Relaxed surfaces of PbZrO3 (Amm2)

Miller indices refer to the conventional cell with roughly a = 4.2 Å, b = 6.0 Å, c = 6.1 Å. A slab's termination, or an adsorbate's site, needn't be the most stable one. Unless it was free, the lattice is the bulk crystal's, which may come from another functional.

A (100) slab (12 O, 4 Pb and 4 Zr atoms), relaxed in RPBE with the first 4 atoms held:
20
Lattice="4.2921 0 0 0.2651 8.58 0 0 0 23.3869" pbc="T T F"
Pb 0.001 0.001 11.693
O 1.711 1.659 11.693
Pb 0.134 4.291 11.693
O 1.844 5.949 11.693
O 1.748 1.56 7.529
Pb 4.266 0.154 7.716
Zr 1.903 1.993 9.434
O 1.813 8.098 9.467
O 3.948 1.589 9.595
O 1.803 3.967 9.629
O 4.059 6.02 9.576
Zr 2.067 6.076 9.736
Zr 1.934 1.786 13.651
O 3.927 1.73 13.811
O 4.08 5.879 13.792
O 1.936 8.257 13.758
O 1.681 3.808 13.92
Zr 2.035 6.283 13.953
Pb 4.399 4.445 15.671
O 1.881 5.85 15.858

A (100) slab with H added as an adsorbate (1 H, 24 O, 8 Pb and 8 Zr atoms), relaxed in RPBE with the first 24 atoms held:
41
Lattice="8.5841 0 0 0.2651 8.58 0 0 0 23.3869" pbc="T T F"
O 1.748 1.56 6.279
O 6.041 1.56 6.279
Pb 4.266 0.154 6.466
Pb 8.558 0.154 6.466
Zr 1.903 1.993 8.184
Zr 6.195 1.993 8.184
O 1.813 8.098 8.217
O 6.105 8.098 8.217
O 3.948 1.589 8.345
O 8.24 1.589 8.345
O 4.059 6.02 8.326
O 8.351 6.02 8.326
O 1.803 3.967 8.379
O 6.095 3.967 8.379
Zr 2.067 6.076 8.486
Zr 6.359 6.076 8.486
Pb 0.001 0.001 10.443
Pb 4.294 0.001 10.443
O 1.711 1.659 10.443
O 6.003 1.659 10.443
Pb 0.134 4.291 10.443
Pb 4.426 4.291 10.443
O 1.844 5.949 10.443
O 6.136 5.949 10.443
Zr 1.935 1.831 12.417
Zr 6.303 1.759 12.406
O 8.402 5.8 12.499
O 8.312 1.797 12.645
O 4.074 5.868 12.65
Zr 2.005 6.258 12.626
O 2.009 8.226 12.574
O 6.257 8.281 12.591
O 3.961 1.843 12.807
O 6.056 3.783 12.771
Zr 6.276 6.285 12.752
O 1.933 3.854 12.875
Pb 4.143 3.959 14.17
Pb 8.274 4.433 14.469
O 6.484 5.874 14.625
O 1.676 6.024 14.733
H 1.524 6.838 15.239

A (100) slab with H added as an adsorbate (1 H, 24 O, 8 Pb and 8 Zr atoms), relaxed in RPBE with the first 24 atoms held:
41
Lattice="8.5841 0 0 0.2651 8.58 0 0 0 23.3869" pbc="T T F"
O 1.748 1.56 6.279
O 6.041 1.56 6.279
Pb 4.266 0.154 6.466
Pb 8.558 0.154 6.466
Zr 1.903 1.993 8.184
Zr 6.195 1.993 8.184
O 1.813 8.098 8.217
O 6.105 8.098 8.217
O 3.948 1.589 8.345
O 8.24 1.589 8.345
O 4.059 6.02 8.326
O 8.351 6.02 8.326
O 1.803 3.967 8.379
O 6.095 3.967 8.379
Zr 2.067 6.076 8.486
Zr 6.359 6.076 8.486
Pb 0.001 0.001 10.443
Pb 4.294 0.001 10.443
O 1.711 1.659 10.443
O 6.003 1.659 10.443
Pb 0.134 4.291 10.443
Pb 4.426 4.291 10.443
O 1.844 5.949 10.443
O 6.136 5.949 10.443
Zr 1.959 1.66 12.4
Zr 6.292 1.766 12.41
O 3.939 1.618 12.54
O 8.291 1.859 12.496
O 8.383 5.703 12.5
O 4.124 6.058 12.457
O 6.382 8.233 12.518
O 1.877 8.256 12.505
O 5.912 3.799 12.615
Zr 6.265 6.247 12.682
Zr 2.1 6.287 12.757
O 1.978 3.77 12.987
H 2.779 3.88 13.548
O 6.382 5.805 14.643
O 1.744 6.081 14.639
Pb 8.575 4.68 14.679
Pb 5.078 3.963 14.819

A (100) slab with H added as an adsorbate (1 H, 24 O, 8 Pb and 8 Zr atoms, net moment 1 μB), relaxed in RPBE with the first 24 atoms held:
41
Lattice="8.5841 0 0 0.2651 8.58 0 0 0 23.3869" pbc="T T F"
O 1.748 1.56 6.279
O 6.041 1.56 6.279
Pb 4.266 0.154 6.466
Pb 8.558 0.154 6.466
Zr 1.903 1.993 8.184
Zr 6.195 1.993 8.184
O 1.813 8.098 8.217
O 6.105 8.098 8.217
O 3.948 1.589 8.345
O 8.24 1.589 8.345
O 4.059 6.02 8.326
O 8.351 6.02 8.326
O 1.803 3.967 8.379
O 6.095 3.967 8.379
Zr 2.067 6.076 8.486
Zr 6.359 6.076 8.486
Pb 0.001 0.001 10.443
Pb 4.294 0.001 10.443
O 1.711 1.659 10.443
O 6.003 1.659 10.443
Pb 0.134 4.291 10.443
Pb 4.426 4.291 10.443
O 1.844 5.949 10.443
O 6.136 5.949 10.443
Zr 1.954 1.669 12.4
Zr 6.291 1.758 12.411
O 3.934 1.624 12.546
O 8.29 1.863 12.496
O 8.386 5.703 12.501
O 4.121 6.067 12.461
O 6.379 8.225 12.52
O 1.876 8.265 12.485
O 5.903 3.803 12.567
Zr 6.261 6.231 12.686
Zr 2.1 6.299 12.75
O 1.979 3.779 12.999
H 2.792 3.882 13.543
O 6.381 5.749 14.638
O 1.739 6.139 14.633
Pb 8.605 4.714 14.696
Pb 5.096 3.882 14.793

A (100) slab (24 O, 8 Pb and 8 Zr atoms), relaxed in RPBE with the first 24 atoms held:
40
Lattice="8.5841 0 0 0.2651 8.58 0 0 0 23.3869" pbc="T T F"
O 1.748 1.56 6.279
O 6.041 1.56 6.279
Pb 4.266 0.154 6.466
Pb 8.558 0.154 6.466
Zr 1.903 1.993 8.184
Zr 6.195 1.993 8.184
O 1.813 8.098 8.217
O 6.105 8.098 8.217
O 3.948 1.589 8.345
O 8.24 1.589 8.345
O 4.059 6.02 8.326
O 8.351 6.02 8.326
O 1.803 3.967 8.379
O 6.095 3.967 8.379
Zr 2.067 6.076 8.486
Zr 6.359 6.076 8.486
Pb 0.001 0.001 10.443
Pb 4.294 0.001 10.443
O 1.711 1.659 10.443
O 6.003 1.659 10.443
Pb 0.134 4.291 10.443
Pb 4.426 4.291 10.443
O 1.844 5.949 10.443
O 6.136 5.949 10.443
Zr 1.912 1.78 12.413
Zr 6.252 1.754 12.405
O 8.369 5.771 12.434
O 6.258 8.246 12.502
O 1.906 8.257 12.477
O 8.25 1.805 12.561
O 5.906 3.791 12.641
O 4.064 5.9 12.649
O 3.934 1.722 12.714
Zr 1.946 6.269 12.75
O 1.962 3.813 12.759
Zr 6.304 6.24 12.753
Pb 4.044 4.048 14.107
O 6.531 5.874 14.632
O 1.643 5.999 14.646
Pb 8.451 4.621 14.696

A (100) slab with OH added as an adsorbate (1 H, 25 O, 8 Pb and 8 Zr atoms, net moment 1 μB), relaxed in r2SCAN with the first 24 atoms held:
42
Lattice="8.4286 0 0 0.1833 8.4266 0 0 0 23.2671" pbc="T T F"
O 1.722 1.425 6.31
O 5.936 1.425 6.31
Pb 4.105 0.118 6.525
Pb 8.32 0.118 6.525
Zr 1.831 1.947 8.192
Zr 6.045 1.947 8.192
O 3.943 6.015 8.185
O 8.158 6.015 8.185
O 3.861 1.575 8.333
O 8.075 1.575 8.333
O 1.698 3.924 8.388
O 5.912 3.924 8.388
Zr 1.951 6.005 8.438
Zr 6.166 6.005 8.438
O 1.7 8.035 8.353
O 5.914 8.035 8.353
O 1.662 1.626 10.384
O 5.876 1.626 10.384
Pb 4.293 4.201 10.384
Pb 8.508 4.201 10.384
O 1.753 5.839 10.384
O 5.968 5.839 10.384
Pb 4.385 8.414 10.384
Pb 8.599 8.414 10.384
Zr 6.112 1.818 12.312
O 1.447 3.844 12.318
O 6.089 3.855 12.334
O 3.928 5.661 12.286
O 2.016 8.135 12.42
O 5.889 8.135 12.392
O 8.087 1.658 12.484
Zr 1.844 1.781 12.453
Zr 1.91 6.162 12.509
O 8.207 6.008 12.574
Zr 6.164 6.132 12.56
O 3.911 2.158 12.678
Pb 4.039 4.226 14.082
Pb 0.18 4.094 14.271
O 2.085 5.401 14.411
O 5.702 5.622 14.45
O 1.682 2.218 14.564
H 1.462 1.546 15.215

A (100) slab (24 O, 8 Pb and 8 Zr atoms), relaxed in r2SCAN with the first 24 atoms held:
40
Lattice="8.4286 0 0 0.1833 8.4266 0 0 0 23.2671" pbc="T T F"
O 1.722 1.425 6.31
O 5.936 1.425 6.31
Pb 4.105 0.118 6.525
Pb 8.32 0.118 6.525
Zr 1.831 1.947 8.192
Zr 6.045 1.947 8.192
O 3.943 6.015 8.185
O 8.158 6.015 8.185
O 3.861 1.575 8.333
O 8.075 1.575 8.333
O 1.698 3.924 8.388
O 5.912 3.924 8.388
Zr 1.951 6.005 8.438
Zr 6.166 6.005 8.438
O 1.7 8.035 8.353
O 5.914 8.035 8.353
O 1.662 1.626 10.384
O 5.876 1.626 10.384
Pb 4.293 4.201 10.384
Pb 8.508 4.201 10.384
O 1.753 5.839 10.384
O 5.968 5.839 10.384
Pb 4.385 8.414 10.384
Pb 8.599 8.414 10.384
Zr 1.864 1.788 12.327
Zr 6.076 1.797 12.329
O 1.554 3.817 12.42
O 5.892 3.825 12.41
O 3.948 5.741 12.4
O 1.846 8.136 12.389
O 5.962 8.135 12.368
O 8.176 5.836 12.481
O 8.073 1.748 12.564
O 3.853 1.847 12.567
Zr 1.936 6.165 12.565
Zr 6.129 6.157 12.58
Pb 8.434 4.337 14.226
Pb 4.163 4.344 14.273
O 1.89 5.607 14.451
O 5.957 5.676 14.463

A (100) slab (24 O, 8 Pb and 8 Zr atoms), relaxed in HSE06+D4 with the first 24 atoms held:
40
Lattice="8.4286 0 0 0.1833 8.4266 0 0 0 23.2671" pbc="T T F"
O 1.722 1.425 6.31
O 5.936 1.425 6.31
Pb 4.105 0.118 6.525
Pb 8.32 0.118 6.525
Zr 1.831 1.947 8.192
Zr 6.045 1.947 8.192
O 3.943 6.015 8.185
O 8.158 6.015 8.185
O 3.861 1.575 8.333
O 8.075 1.575 8.333
O 1.698 3.924 8.388
O 5.912 3.924 8.388
Zr 1.951 6.005 8.438
Zr 6.166 6.005 8.438
O 1.7 8.035 8.353
O 5.914 8.035 8.353
O 1.662 1.626 10.384
O 5.876 1.626 10.384
Pb 4.293 4.201 10.384
Pb 8.508 4.201 10.384
O 1.753 5.839 10.384
O 5.968 5.839 10.384
Pb 4.385 8.414 10.384
Pb 8.599 8.414 10.384
Zr 1.855 1.788 12.311
Zr 6.07 1.788 12.311
O 1.602 3.811 12.397
O 5.816 3.811 12.397
O 3.951 5.799 12.412
O 8.165 5.799 12.412
O 1.796 8.137 12.359
O 6.01 8.137 12.359
O 3.842 1.794 12.541
O 8.056 1.794 12.541
Zr 1.923 6.168 12.546
Zr 6.137 6.168 12.546
Pb 4.205 4.345 14.202
Pb 8.419 4.345 14.202
O 1.807 5.643 14.413
O 6.022 5.643 14.413

A (100) slab with OH added as an adsorbate (1 H, 25 O, 8 Pb and 8 Zr atoms, net moment 1 μB), relaxed in HSE06+D4 with the first 24 atoms held:
42
Lattice="8.4286 0 0 0.1833 8.4266 0 0 0 23.2671" pbc="T T F"
O 1.722 1.425 6.31
O 5.936 1.425 6.31
Pb 4.105 0.118 6.525
Pb 8.32 0.118 6.525
Zr 1.831 1.947 8.192
Zr 6.045 1.947 8.192
O 3.943 6.015 8.185
O 8.158 6.015 8.185
O 3.861 1.575 8.333
O 8.075 1.575 8.333
O 1.698 3.924 8.388
O 5.912 3.924 8.388
Zr 1.951 6.005 8.438
Zr 6.166 6.005 8.438
O 1.7 8.035 8.353
O 5.914 8.035 8.353
O 1.662 1.626 10.384
O 5.876 1.626 10.384
Pb 4.293 4.201 10.384
Pb 8.508 4.201 10.384
O 1.753 5.839 10.384
O 5.968 5.839 10.384
Pb 4.385 8.414 10.384
Pb 8.599 8.414 10.384
Zr 6.108 1.82 12.294
O 1.451 3.838 12.297
O 6.077 3.849 12.305
O 3.923 5.678 12.255
Zr 1.837 1.779 12.43
O 2.006 8.135 12.399
O 5.908 8.131 12.37
O 8.075 1.669 12.452
O 8.202 6.001 12.538
Zr 6.167 6.132 12.526
Zr 1.905 6.169 12.481
O 3.901 2.163 12.647
Pb 4.029 4.238 14.019
Pb 0.192 4.096 14.236
O 2.088 5.396 14.359
O 5.69 5.606 14.405
O 1.673 2.202 14.529
H 1.434 1.53 15.168
